Relaxed structures from a DFT study of interstitial B at the 30° Shockley partial in Si (Fd-3m)

They can include metastable forms and reference structures, such as a clean host or a free molecule. Learned potentials proposed many of the starting structures, and made any amorphous part.

The defect in the perfect supercell (BSi576, charge -3), relaxed in r2SCAN:
577
Lattice="20.0042 -18.8602 0 20.0042 18.8602 0 0 0 15.3993" pbc="T T T"
Si 20.002 -16.508 0.001
Si 22.224 -15.719 0
Si 15.557 -13.363 0.002
Si 22.228 -13.361 -0.001
Si 17.78 -12.578 0.001
Si 11.114 -10.216 0.003
Si 17.781 -10.221 0
Si 13.336 -9.432 0.001
Si 20.003 -9.436 -0.001
Si 13.335 -7.075 0
Si 19.996 -7.078 0.001
Si 26.635 -7.065 0.013
Si 8.892 -6.286 0.001
Si 15.557 -6.291 -0.001
Si 22.214 -6.291 0.004
Si 28.841 -6.272 0.047
Si 35.554 -3.953 0.006
Si 8.889 -3.929 0
Si 15.558 -3.933 -0.001
Si 22.223 -3.933 0.001
Si 28.872 -3.914 0.013
Si 17.78 -3.151 -0.001
Si 4.444 -3.142 0.002
Si 11.112 -3.144 -0.001
Si 24.444 -3.145 0.003
Si 4.444 -0.785 0.001
Si 11.113 -0.787 -0.001
Si 17.783 -0.794 -0.001
Si 24.447 -0.787 0.003
Si 37.778 -0.795 0.001
Si 31.09 -0.737 0.029
Si 6.667 0.002 0
Si 20.004 -0.006 0
Si 26.668 0.003 0.006
Si 33.332 -0.004 0.004
Si 13.338 2.354 -0.001
Si 20.006 2.352 0.001
Si 26.67 2.361 0.006
Si 33.336 2.354 0.005
Si 15.565 3.123 0.003
Si 22.227 3.14 0.002
Si 35.559 3.14 0.003
Si 28.889 3.157 0.011
Si 15.572 5.475 0.008
Si 22.229 5.498 0.003
Si 28.891 5.51 0.007
Si 17.788 6.277 0.003
Si 24.451 6.287 0.004
Si 31.117 6.287 0.004
Si 17.791 8.635 0.004
Si 24.451 8.644 0.004
Si 11.135 8.654 0.001
Si 13.378 9.375 0.013
Si 20.012 9.424 0.005
Si 26.673 9.432 0.004
Si 20.026 11.781 0.012
Si 26.674 11.789 0.003
Si 15.618 12.55 0.015
Si 22.241 12.572 0.008
Si 22.226 14.93 0.003
Si 17.771 15.705 0.002
Si 19.998 18.854 0.002
Si 31.072 -3.075 0.071
Si 32.247 -6.299 1.833
Si 18.889 -15.722 1.926
Si 18.891 -13.364 1.926
Si 25.563 -13.357 1.923
Si 14.446 -12.575 1.928
Si 21.114 -12.577 1.924
Si 14.446 -10.218 1.926
Si 21.115 -10.22 1.924
Si 27.79 -10.21 1.92
Si 10.002 -9.429 1.927
Si 16.669 -9.434 1.925
Si 23.338 -9.432 1.924
Si 10.002 -7.072 1.925
Si 16.665 -7.077 1.925
Si 23.32 -7.075 1.934
Si 30.018 -7.069 1.921
Si 12.223 -6.287 1.924
Si 18.887 -6.294 1.926
Si 25.535 -6.286 1.937
Si 5.556 -3.926 1.926
Si 12.222 -3.93 1.924
Si 18.891 -3.937 1.924
Si 25.551 -3.928 1.932
Si 32.225 -3.939 1.927
Si 34.447 -3.154 1.927
Si 7.778 -3.141 1.925
Si 14.445 -3.146 1.923
Si 21.113 -3.149 1.926
Si 27.771 -3.136 1.939
Si 1.108 -0.788 1.927
Si 7.778 -0.784 1.924
Si 14.446 -0.79 1.923
Si 21.115 -0.791 1.925
Si 27.776 -0.778 1.935
Si 34.446 -0.794 1.927
Si 3.33 0 1.926
Si 10.001 0.002 1.923
Si 16.672 -0.012 1.925
Si 23.337 -0.003 1.928
Si 29.99 0.032 1.95
Si 36.668 -0.007 1.927
Si 16.674 2.343 1.928
Si 3.333 2.358 1.925
Si 10.002 2.36 1.923
Si 23.339 2.355 1.928
Si 29.996 2.382 1.943
Si 36.671 2.351 1.927
Si 5.556 3.146 1.923
Si 12.226 3.143 1.923
Si 18.895 3.136 1.926
Si 25.561 3.144 1.931
Si 32.226 3.143 1.931
Si 12.228 5.501 1.923
Si 18.898 5.494 1.929
Si 25.562 5.501 1.929
Si 32.228 5.5 1.929
Si 7.783 6.291 1.921
Si 14.461 6.261 1.932
Si 21.119 6.282 1.929
Si 27.782 6.293 1.932
Si 14.465 8.612 1.944
Si 21.121 8.64 1.93
Si 27.784 8.649 1.929
Si 10.011 9.434 1.92
Si 16.682 9.418 1.932
Si 23.342 9.429 1.929
Si 16.7 11.777 1.946
Si 23.348 11.787 1.932
Si 18.915 12.567 1.937
Si 25.566 12.577 1.929
Si 18.89 14.926 1.928
Si 21.112 15.714 1.928
Si 22.225 -15.719 3.85
Si 22.228 -13.361 3.849
Si 24.451 -12.574 3.848
Si 17.781 -10.221 3.85
Si 24.454 -10.216 3.848
Si 20.003 -9.436 3.849
Si 26.677 -9.429 3.847
Si 13.331 -7.075 3.849
Si 26.679 -7.071 3.846
Si 15.552 -6.291 3.847
Si 15.556 -3.934 3.848
Si 17.779 -3.155 3.847
Si 11.112 -3.143 3.849
Si 11.113 -0.786 3.848
Si 17.783 -0.8 3.846
Si 6.667 0.001 3.85
Si 13.335 -0.003 3.848
Si 20.003 -0.007 3.849
Si 6.669 2.359 3.849
Si 13.337 2.355 3.848
Si 20.006 2.35 3.849
Si 8.891 3.146 3.848
Si 8.894 5.504 3.847
Si 11.117 6.29 3.848
Si 11.118 8.649 3.849
Si 13.342 9.433 3.847
Si 13.322 11.795 3.816
Si 20.002 -16.507 3.851
Si 15.557 -13.365 3.852
Si 17.78 -12.579 3.851
Si 11.113 -10.216 3.852
Si 13.335 -9.433 3.851
Si 19.995 -7.079 3.853
Si 8.895 -6.285 3.851
Si 22.215 -6.291 3.857
Si 28.909 -6.289 3.854
Si 8.89 -3.928 3.85
Si 22.223 -3.933 3.853
Si 28.894 -3.931 3.855
Si 35.557 -3.937 3.855
Si 31.121 -3.157 3.86
Si 4.444 -3.143 3.852
Si 24.444 -3.145 3.857
Si 4.444 -0.785 3.851
Si 24.446 -0.787 3.855
Si 31.113 -0.793 3.853
Si 37.781 -0.793 3.853
Si 26.668 0.002 3.86
Si 33.337 -0.007 3.855
Si 26.67 2.36 3.858
Si 33.337 2.351 3.854
Si 15.563 3.129 3.852
Si 22.227 3.14 3.851
Si 35.56 3.138 3.853
Si 28.889 3.158 3.865
Si 15.565 5.484 3.857
Si 22.231 5.497 3.852
Si 28.891 5.512 3.86
Si 17.785 6.279 3.853
Si 24.451 6.288 3.853
Si 31.117 6.287 3.854
Si 17.788 8.638 3.857
Si 24.454 8.645 3.852
Si 20.009 9.426 3.855
Si 26.674 9.438 3.851
Si 20.015 11.785 3.862
Si 26.678 11.793 3.851
Si 15.554 12.564 3.851
Si 22.236 12.572 3.857
Si 22.225 14.93 3.853
Si 17.776 15.709 3.854
Si 20 18.856 3.852
Si 18.889 -15.721 5.777
Si 18.892 -13.363 5.775
Si 25.563 -13.358 5.774
Si 14.445 -12.578 5.777
Si 21.114 -12.577 5.774
Si 14.445 -10.22 5.776
Si 21.116 -10.219 5.774
Si 27.79 -10.212 5.774
Si 10.002 -9.428 5.777
Si 16.666 -9.435 5.774
Si 23.339 -9.432 5.774
Si 10.003 -7.071 5.776
Si 16.657 -7.078 5.772
Si 23.34 -7.075 5.774
Si 30.018 -7.068 5.785
Si 12.223 -6.287 5.775
Si 18.876 -6.293 5.771
Si 25.569 -6.291 5.776
Si 32.251 -6.306 5.795
Si 5.556 -3.926 5.776
Si 12.222 -3.93 5.774
Si 18.887 -3.937 5.773
Si 25.564 -3.933 5.779
Si 32.225 -3.946 5.79
Si 27.79 -3.151 5.786
Si 34.446 -3.156 5.784
Si 7.778 -3.141 5.775
Si 14.444 -3.147 5.773
Si 21.109 -3.147 5.774
Si 1.108 -0.789 5.777
Si 7.778 -0.784 5.774
Si 14.446 -0.79 5.772
Si 21.112 -0.791 5.774
Si 27.785 -0.791 5.781
Si 34.447 -0.796 5.781
Si 3.33 -0.001 5.776
Si 10.001 0.002 5.773
Si 16.673 -0.017 5.77
Si 23.333 -0.001 5.776
Si 30.009 -0.008 5.783
Si 36.669 -0.008 5.78
Si 16.678 2.334 5.768
Si 3.333 2.357 5.775
Si 10.002 2.36 5.773
Si 23.337 2.356 5.776
Si 30.005 2.355 5.78
Si 36.671 2.351 5.778
Si 5.555 3.144 5.774
Si 12.226 3.144 5.772
Si 18.896 3.133 5.773
Si 25.558 3.146 5.779
Si 32.227 3.14 5.78
Si 12.228 5.501 5.774
Si 18.901 5.49 5.774
Si 25.561 5.504 5.778
Si 32.227 5.498 5.778
Si 7.782 6.29 5.773
Si 14.451 6.287 5.772
Si 21.121 6.281 5.776
Si 27.778 6.304 5.777
Si 14.444 8.65 5.78
Si 21.125 8.639 5.775
Si 27.782 8.656 5.777
Si 10.01 9.434 5.778
Si 16.67 9.427 5.777
Si 23.345 9.429 5.777
Si 16.657 11.785 5.786
Si 23.354 11.787 5.775
Si 18.886 12.567 5.778
Si 25.57 12.577 5.776
Si 18.889 14.925 5.78
Si 21.111 15.713 5.778
Si 20.002 -16.508 7.702
Si 22.225 -15.72 7.7
Si 15.557 -13.365 7.702
Si 22.228 -13.362 7.699
Si 17.779 -12.579 7.7
Si 24.45 -12.574 7.699
Si 11.113 -10.215 7.701
Si 17.78 -10.222 7.699
Si 24.453 -10.216 7.699
Si 13.336 -9.432 7.7
Si 20.002 -9.436 7.697
Si 26.677 -9.429 7.702
Si 13.333 -7.075 7.7
Si 19.988 -7.079 7.69
Si 26.681 -7.071 7.704
Si 8.894 -6.286 7.702
Si 15.554 -6.291 7.699
Si 22.204 -6.291 7.685
Si 28.915 -6.296 7.724
Si 8.889 -3.928 7.7
Si 15.556 -3.933 7.698
Si 22.222 -3.933 7.697
Si 28.901 -3.935 7.716
Si 35.555 -3.944 7.71
Si 17.779 -3.152 7.698
Si 31.131 -3.162 7.729
Si 4.443 -3.143 7.702
Si 11.112 -3.144 7.699
Si 24.444 -3.144 7.698
Si 4.443 -0.785 7.701
Si 11.112 -0.787 7.698
Si 17.782 -0.796 7.698
Si 24.445 -0.786 7.698
Si 31.115 -0.797 7.71
Si 37.78 -0.794 7.705
Si 6.667 0.001 7.7
Si 13.335 -0.004 7.697
Si 20.003 -0.006 7.7
Si 26.667 0.001 7.7
Si 33.337 -0.008 7.708
Si 6.669 2.359 7.699
Si 13.337 2.353 7.696
Si 20.005 2.351 7.7
Si 26.669 2.36 7.701
Si 33.337 2.351 7.705
Si 8.891 3.146 7.698
Si 15.566 3.119 7.686
Si 22.227 3.14 7.702
Si 35.56 3.137 7.704
Si 28.886 3.166 7.69
Si 8.895 5.504 7.699
Si 15.572 5.469 7.679
Si 22.23 5.498 7.701
Si 28.889 5.517 7.695
Si 11.118 6.29 7.699
Si 17.788 6.276 7.695
Si 24.451 6.288 7.703
Si 31.117 6.288 7.702
Si 11.123 8.648 7.703
Si 17.792 8.633 7.694
Si 24.453 8.645 7.702
Si 13.34 9.45 7.702
Si 20.012 9.424 7.697
Si 26.674 9.436 7.704
Si 20.024 11.783 7.688
Si 26.676 11.792 7.703
Si 15.53 12.557 7.708
Si 22.241 12.572 7.694
Si 22.225 14.93 7.702
Si 17.773 15.707 7.706
Si 19.999 18.855 7.703
Si 13.289 11.811 7.802
Si 18.889 -15.721 9.627
Si 18.891 -13.364 9.625
Si 25.562 -13.359 9.624
Si 14.446 -12.574 9.626
Si 21.113 -12.578 9.624
Si 14.447 -10.217 9.625
Si 21.113 -10.221 9.623
Si 27.789 -10.214 9.628
Si 10.002 -9.43 9.627
Si 16.669 -9.433 9.624
Si 23.335 -9.433 9.622
Si 10.002 -7.072 9.626
Si 16.666 -7.076 9.623
Si 23.302 -7.075 9.606
Si 12.223 -6.288 9.626
Si 18.888 -6.292 9.622
Si 25.51 -6.285 9.594
Si 5.555 -3.927 9.626
Si 12.222 -3.93 9.624
Si 18.89 -3.936 9.623
Si 25.553 -3.928 9.622
Si 34.444 -3.152 9.632
Si 7.777 -3.142 9.625
Si 14.445 -3.146 9.623
Si 21.113 -3.148 9.623
Si 27.779 -3.142 9.633
Si 1.108 -0.79 9.627
Si 7.777 -0.785 9.624
Si 14.446 -0.789 9.623
Si 21.115 -0.791 9.624
Si 27.777 -0.781 9.624
Si 34.447 -0.793 9.635
Si 3.33 -0.001 9.626
Si 10 0 9.623
Si 16.671 -0.01 9.621
Si 23.337 -0.003 9.625
Si 29.983 0.049 9.598
Si 36.668 -0.006 9.631
Si 16.674 2.345 9.619
Si 3.332 2.356 9.625
Si 10.002 2.358 9.623
Si 23.339 2.355 9.626
Si 29.993 2.392 9.61
Si 36.672 2.352 9.629
Si 5.554 3.144 9.624
Si 12.225 3.141 9.622
Si 18.895 3.136 9.623
Si 25.56 3.144 9.627
Si 32.226 3.145 9.627
Si 12.229 5.498 9.622
Si 18.898 5.493 9.622
Si 25.562 5.501 9.627
Si 32.229 5.502 9.627
Si 14.468 6.24 9.598
Si 7.781 6.289 9.625
Si 21.119 6.282 9.625
Si 27.782 6.291 9.627
Si 14.478 8.58 9.572
Si 21.122 8.64 9.624
Si 27.784 8.648 9.627
Si 10.008 9.434 9.624
Si 16.684 9.414 9.615
Si 23.342 9.429 9.626
Si 16.715 11.774 9.589
Si 23.345 11.787 9.624
Si 18.924 12.564 9.61
Si 25.564 12.576 9.626
Si 18.888 14.923 9.63
Si 21.11 15.713 9.628
Si 30.002 -7.072 9.675
Si 32.223 -3.927 9.683
Si 32.215 -6.279 9.894
Si 22.222 -15.722 11.55
Si 22.224 -13.365 11.549
Si 24.445 -12.577 11.548
Si 17.782 -10.219 11.549
Si 24.449 -10.221 11.548
Si 20.004 -9.434 11.548
Si 26.665 -9.427 11.546
Si 13.335 -7.075 11.55
Si 19.998 -7.077 11.547
Si 26.583 -7.071 11.515
Si 15.556 -6.29 11.549
Si 22.217 -6.29 11.547
Si 28.783 -6.294 11.531
Si 15.557 -3.933 11.548
Si 22.223 -3.932 11.549
Si 17.78 -3.15 11.548
Si 11.112 -3.144 11.549
Si 24.444 -3.145 11.55
Si 31.082 -3.025 11.533
Si 11.113 -0.787 11.548
Si 17.782 -0.794 11.547
Si 31.08 -0.694 11.521
Si 6.667 0.001 11.549
Si 13.335 -0.003 11.548
Si 20.003 -0.006 11.549
Si 6.669 2.359 11.549
Si 13.338 2.354 11.547
Si 20.005 2.352 11.549
Si 8.892 3.145 11.548
Si 15.565 3.128 11.544
Si 8.897 5.504 11.548
Si 15.569 5.48 11.541
Si 11.12 6.291 11.55
Si 17.787 6.277 11.547
Si 11.136 8.649 11.543
Si 17.79 8.635 11.546
Si 13.406 9.288 11.515
Si 20.011 9.424 11.549
Si 20.02 11.781 11.546
Si 15.675 12.544 11.534
Si 22.237 12.571 11.549
Si 20 -16.51 11.552
Si 15.559 -13.359 11.552
Si 17.782 -12.576 11.55
Si 11.113 -10.216 11.552
Si 13.336 -9.432 11.55
Si 8.892 -6.287 11.551
Si 35.547 -3.957 11.555
Si 8.889 -3.929 11.55
Si 28.892 -3.928 11.556
Si 4.443 -3.143 11.552
Si 4.444 -0.786 11.55
Si 24.448 -0.787 11.551
Si 37.778 -0.798 11.556
Si 26.669 0.003 11.552
Si 33.331 0.006 11.553
Si 26.67 2.36 11.553
Si 33.34 2.36 11.554
Si 22.227 3.141 11.551
Si 35.562 3.145 11.552
Si 28.89 3.153 11.552
Si 22.229 5.498 11.551
Si 28.892 5.508 11.553
Si 24.451 6.286 11.552
Si 31.117 6.287 11.552
Si 24.452 8.644 11.552
Si 26.673 9.432 11.552
Si 13.55 11.599 11.629
Si 26.674 11.789 11.551
Si 22.225 14.929 11.552
Si 17.766 15.701 11.559
Si 19.997 18.852 11.553
Si 31.538 -5.756 12.67
Si 18.888 -15.722 13.476
Si 18.891 -13.364 13.475
Si 25.564 -13.354 13.472
Si 14.446 -12.575 13.477
Si 21.113 -12.577 13.474
Si 14.447 -10.218 13.476
Si 21.115 -10.22 13.473
Si 27.803 -10.198 13.468
Si 10.002 -9.43 13.477
Si 16.669 -9.433 13.474
Si 23.337 -9.432 13.473
Si 10.002 -7.072 13.476
Si 16.666 -7.076 13.474
Si 23.321 -7.073 13.478
Si 29.802 -7.06 13.484
Si 12.223 -6.288 13.475
Si 18.888 -6.292 13.473
Si 25.536 -6.287 13.474
Si 5.555 -3.928 13.476
Si 12.223 -3.93 13.474
Si 18.89 -3.935 13.473
Si 25.554 -3.929 13.476
Si 32.136 -3.691 13.507
Si 34.43 -3.164 13.484
Si 7.777 -3.142 13.475
Si 14.446 -3.146 13.473
Si 21.113 -3.148 13.474
Si 27.775 -3.139 13.473
Si 1.109 -0.788 13.477
Si 7.777 -0.785 13.474
Si 14.446 -0.789 13.473
Si 21.115 -0.79 13.475
Si 27.779 -0.78 13.479
Si 34.44 -0.802 13.476
Si 3.331 0.001 13.475
Si 10 0 13.473
Si 16.672 -0.009 13.473
Si 23.337 -0.003 13.476
Si 29.994 0.026 13.482
Si 36.661 -0.006 13.477
Si 16.674 2.346 13.473
Si 3.333 2.358 13.474
Si 10.002 2.358 13.473
Si 23.339 2.355 13.476
Si 29.997 2.375 13.484
Si 36.67 2.353 13.477
Si 5.556 3.147 13.473
Si 12.226 3.141 13.472
Si 18.896 3.136 13.474
Si 25.561 3.144 13.478
Si 32.226 3.144 13.479
Si 12.232 5.498 13.473
Si 18.897 5.493 13.475
Si 25.561 5.502 13.478
Si 32.228 5.501 13.478
Si 14.47 6.247 13.479
Si 7.783 6.299 13.47
Si 21.119 6.282 13.476
Si 27.782 6.292 13.478
Si 14.476 8.589 13.483
Si 21.121 8.64 13.476
Si 27.784 8.648 13.477
Si 16.686 9.415 13.475
Si 23.342 9.428 13.477
Si 10.029 9.455 13.473
Si 16.723 11.773 13.487
Si 23.344 11.786 13.477
B 12.941 12.033 13.452
Si 18.929 12.562 13.483
Si 25.564 12.574 13.477
Si 18.892 14.921 13.479
Si 21.112 15.714 13.478
Si 13.426 11.718 15.322
Si 24.45 -12.573 15.397
Si 24.455 -10.215 15.396
Si 26.677 -9.424 15.394
Si 13.335 -0.003 15.398
Si 6.67 2.36 15.398
Si 8.892 3.148 15.396
Si 8.896 5.507 15.394
Si 11.12 6.294 15.395
